Relaxed surfaces of ULi4O5 (I4/m)

Miller indices refer to the conventional cell with roughly a = 6.7 Å, c = 4.5 Å. A slab's termination, or an adsorbate's site, needn't be the most stable one. Unless it was free, the lattice is the bulk crystal's, which may come from another functional.

A (001) slab (20 Li, 25 O and 5 U atoms), relaxed in r2SCAN:
50
Lattice="6.6909 0 0 0 6.6909 0 0 0 24.2988" pbc="T T F"
U 0 0 7.678
O 4.779 0.506 7.697
O 0.506 1.912 7.697
O 6.185 4.779 7.697
O 1.912 6.185 7.697
Li 2.881 1.312 7.865
Li 5.379 2.881 7.865
O 3.345 3.345 7.871
Li 1.312 3.81 7.865
Li 3.81 5.379 7.865
O 0 0 9.892
O 2.77 1.381 9.932
O 5.31 2.77 9.932
O 1.381 3.921 9.932
O 3.921 5.31 9.932
Li 4.592 0.521 9.953
Li 0.521 2.099 9.953
U 3.345 3.345 9.952
Li 6.17 4.592 9.953
Li 2.099 6.17 9.953
U 0 0 12.149
O 4.77 0.589 12.149
Li 2.801 1.228 12.149
O 0.589 1.92 12.149
Li 5.463 2.801 12.149
O 3.345 3.345 12.149
Li 1.228 3.89 12.149
O 6.102 4.77 12.149
Li 3.89 5.463 12.149
O 1.92 6.102 12.149
Li 4.592 0.521 14.345
Li 0.521 2.099 14.345
U 3.345 3.345 14.347
Li 6.17 4.592 14.345
Li 2.099 6.17 14.345
O 0 0 14.407
O 2.77 1.381 14.366
O 5.31 2.77 14.366
O 1.381 3.921 14.366
O 3.921 5.31 14.366
Li 2.881 1.312 16.434
Li 5.379 2.881 16.434
O 3.345 3.345 16.428
Li 1.312 3.81 16.434
Li 3.81 5.379 16.434
U 0 0 16.621
O 4.779 0.506 16.601
O 0.506 1.912 16.601
O 6.185 4.779 16.601
O 1.912 6.185 16.601

A (110) slab (12 Li, 15 O and 3 U atoms), relaxed in r2SCAN:
30
Lattice="4.4394 0 0 2.2197 4.7312 0 0 0 28.623" pbc="T T F"
O 2.22 1.026 7.884
Li 4.439 1.246 7.864
O 4.439 2.898 8.727
Li 2.22 2.757 8.784
O 2.22 4.684 9.48
U 4.439 4.714 9.564
O 2.22 1.782 10.548
Li 4.439 1.905 10.705
O 4.439 3.796 11.368
Li 2.22 3.616 11.484
Li 2.22 1.073 12.416
O 4.439 0.94 12.523
Li 4.439 2.852 13.22
O 2.22 2.948 13.372
U 0 0 14.312
O 2.22 0 14.312
O 4.439 1.783 15.251
Li 2.22 1.879 15.403
O 2.22 3.791 16.1
Li 4.439 3.658 16.207
Li 4.439 1.115 17.139
O 2.22 0.935 17.255
Li 2.22 2.827 17.918
O 4.439 2.949 18.075
U 2.22 0.017 19.059
O 4.439 0.047 19.143
Li 4.439 1.974 19.839
O 2.22 1.834 19.896
O 4.439 3.705 20.739
Li 2.22 3.485 20.759

A (103) slab (32 Li, 40 O and 8 U atoms), relaxed in r2SCAN with the first 30 atoms held:
80
Lattice="6.6909 0 0 -3.3454 10.2789 0 0 0 26.7902" pbc="T T F"
O -1.932 8.059 11.313
U 0 7.492 11.439
O 1.932 6.924 11.564
Li 3.885 6.281 11.706
O -0.581 5.606 11.856
Li 1.24 4.752 12.045
O 3.345 4.225 12.161
Li 5.451 3.699 12.278
O 0.581 2.845 12.466
Li 2.806 2.169 12.616
O 4.759 1.526 12.758
U 0 0.959 12.884
O 1.932 0.391 13.009
Li 0.539 10.027 13.151
O 2.764 9.352 13.301
Li -2.106 8.498 13.49
O 0 7.971 13.606
Li 2.106 7.444 13.722
O 3.927 6.591 13.911
Li -0.539 5.915 14.061
O 1.414 5.272 14.203
U 3.345 4.705 14.328
O 5.277 4.137 14.454
Li 0.539 3.494 14.596
O 2.764 2.818 14.746
Li 4.585 1.965 14.934
O 0 1.438 15.051
Li 2.106 0.911 15.167
O 3.927 0.058 15.356
Li 2.806 9.661 15.506
Li 1.488 3.351 7.887
O 0.386 1.823 8.025
O 3.334 3.026 8.017
Li 5.162 2.402 8.179
O 4.772 0.43 8.446
Li 2.931 1.194 8.54
U 3.349 10.215 8.526
O -1.424 9.78 8.654
O 2.86 8.373 8.961
Li 0.457 8.984 8.982
Li -2.023 7.435 9.311
O 0.002 7.064 9.392
Li 2.016 6.508 9.496
O 3.906 5.679 9.637
O 1.371 4.295 9.659
Li -0.502 5.077 9.827
O 5.328 3.204 10.046
U 3.358 3.771 9.965
Li 0.495 2.568 10.291
O 2.781 1.857 10.461
O 0.008 0.477 10.672
Li 4.577 0.972 10.694
Li -1.238 10.252 10.898
O 0.586 9.416 11.012
Li 2.823 8.693 11.212
O -1.973 9.011 15.617
U -0.007 8.436 15.735
O 1.965 7.849 15.87
Li 3.874 7.242 15.963
O -0.557 6.521 16.169
Li 1.345 5.871 16.302
O 3.371 5.194 16.523
Li -1.24 4.722 16.595
O 0.509 3.741 16.881
O 4.765 2.336 17.071
Li 2.827 3.126 17.106
U -0.032 1.854 17.243
O 1.862 1.317 17.296
Li 3.807 0.545 17.357
O 2.798 10.266 17.602
Li -2.024 9.379 17.652
O -0.022 8.912 17.757
Li 1.995 8.344 17.901
Li -0.549 7.027 18.23
O 3.988 7.542 18.252
O 1.498 6.405 18.466
Li 0.593 4.745 18.634
O -1.364 5.201 18.74
U 3.393 5.723 18.686
O 2.567 4.022 18.996

A (112) slab (24 Li, 30 O and 6 U atoms), relaxed in r2SCAN:
60
Lattice="5.226 0 0 0 9.4623 0 0 0 27.0564" pbc="T T F"
O 4.762 3.716 7.819
Li 4.808 8.243 7.993
O 0.297 6.544 8.125
Li 0.223 1.951 8.402
U 1.028 4.738 8.475
O 0.859 0.057 8.651
O 1.801 2.953 9.002
Li 1.879 7.613 9.16
O 2.539 5.641 9.341
Li 2.493 1.057 9.444
Li 3.598 3.591 9.624
O 3.63 8.451 9.576
Li 4.231 6.552 9.996
O 4.295 1.77 10.077
O 0.011 4.745 10.465
U 5.173 9.454 10.535
O 0.861 7.678 10.95
Li 1.039 2.891 11.007
O 1.584 0.962 11.306
Li 1.68 5.825 11.315
O 2.657 3.779 11.82
Li 2.51 8.351 11.837
Li 3.249 1.874 12.068
O 3.419 6.51 12.117
U 4.288 4.731 12.49
O 4.23 9.443 12.514
O 5.146 2.957 12.904
Li 0.041 7.582 12.979
Li 0.761 1.108 13.302
O 0.667 5.685 13.264
Li 1.636 3.623 13.755
O 1.731 8.508 13.793
Li 2.357 6.612 14.078
O 2.477 1.774 14.153
O 3.394 4.75 14.543
U 3.336 0 14.566
O 4.204 7.684 14.94
Li 4.375 2.858 14.988
O 4.966 0.952 15.236
Li 5.113 5.842 15.219
Li 0.717 8.368 15.741
O 0.814 3.769 15.75
Li 1.359 1.841 16.049
O 1.536 6.515 16.107
U 2.451 4.739 16.521
O 2.386 9.449 16.592
O 3.329 2.961 16.98
Li 3.393 7.642 17.06
Li 4.026 1.141 17.433
O 3.993 5.742 17.48
Li 5.13 3.674 17.612
O 5.085 8.553 17.715
Li 0.519 6.58 17.896
O 0.597 1.778 18.054
O 1.538 4.674 18.405
U 1.369 9.455 18.581
Li 2.175 2.78 18.654
O 2.1 7.649 18.931
Li 2.815 5.95 19.063
O 2.861 1.015 19.237

A (101) slab (12 Li, 15 O and 3 U atoms), relaxed in r2SCAN with the first 10 atoms held:
30
Lattice="5.226 0 0 0.9428 5.1403 0 0 0 26.0341" pbc="T T F"
Li 1.003 2.449 11.409
O 5.226 4.355 11.707
Li 3.28 1.12 12.006
O 2.675 2.985 12.489
Li 1.693 5.064 12.872
O 5.148 1.775 13.236
U 4.283 3.569 13.557
O 2.476 0.223 13.878
Li 1.647 2.075 14.242
O 5.892 4.153 14.625
Li 2.946 4.383 8.009
O 1.014 0.823 8.254
Li 5.474 2.599 8.607
O 4.6 4.377 8.778
Li 2.498 1.493 9.382
O 1.888 3.349 9.43
U 6.156 5.139 9.844
O 4.313 1.809 10.131
Li 3.561 3.614 10.518
O 1.593 0.608 10.969
Li 4.25 0.873 15.042
O 3.338 2.768 15.411
Li 2.427 4.694 15.742
O 0.827 1.447 16.247
Li 5.057 3.388 16.577
O 3.234 0.249 16.786
U 2.436 2.02 17.29
O 1.597 3.819 17.472
Li 4.914 0.448 17.596
O 4.103 2.336 18.17

A (301) slab (24 Li, 30 O and 6 U atoms), relaxed in r2SCAN with the first 27 atoms held:
60
Lattice="6.6909 0 0 3.3454 7.4522 0 0 0 28.8367" pbc="T T F"
O 1.932 3.706 11.948
Li 4.585 6.192 11.943
Li 6.152 1.038 12.314
O 6.691 5.95 12.425
Li 3.885 3.41 12.537
O 1.414 0.743 12.903
Li 8.797 5.708 12.907
O 6.11 3.1 13.155
U 3.345 0.482 13.422
O 3.927 5.316 13.689
O 5.277 0.221 13.941
Li 1.24 2.707 13.936
Li 6.152 5.005 14.307
O 3.345 2.465 14.418
Li 3.885 7.377 14.53
Li 5.451 2.223 14.9
O 8.105 4.709 14.896
O 6.11 7.067 15.148
U 3.345 4.449 15.415
O 7.272 1.83 15.682
O 5.277 4.188 15.934
Li 7.931 6.674 15.929
Li 2.806 1.52 16.3
O 3.345 6.432 16.411
Li 7.23 3.892 16.523
O 4.759 1.224 16.888
Li 5.451 6.19 16.893
O 3.524 5.725 8.657
O 4.896 0.544 9.029
Li 5.317 5.355 9.264
U 0.035 0.074 9.385
O 7.201 4.939 9.81
O 5.246 7.28 10.014
Li 4.708 2.132 10.162
Li 2.757 4.829 10.32
Li 7.258 6.919 10.417
O 6.731 1.917 10.509
O 4.739 4.142 10.819
Li 1.935 1.579 11.172
O 9.448 6.626 11.17
U 6.698 3.973 11.426
O 3.857 1.402 11.703
O 2.834 3.523 17.119
U 6.678 0.966 17.408
Li 4.773 3.435 17.677
O 7.344 5.736 17.75
O 1.948 0.778 17.976
O 6.669 2.963 18.294
Li 2.697 5.362 18.333
Li 3.887 0.073 18.555
Li 1.971 2.784 18.646
O 4.694 5.183 18.816
O 6.174 0.277 19.226
U 6.666 4.834 19.548
Li 4.761 7.029 19.533
O 1.975 4.259 19.852
O 6.508 6.707 20.203
Li 5.942 1.871 20.309
Li 3.831 4.302 20.381
O 5.624 3.622 20.811
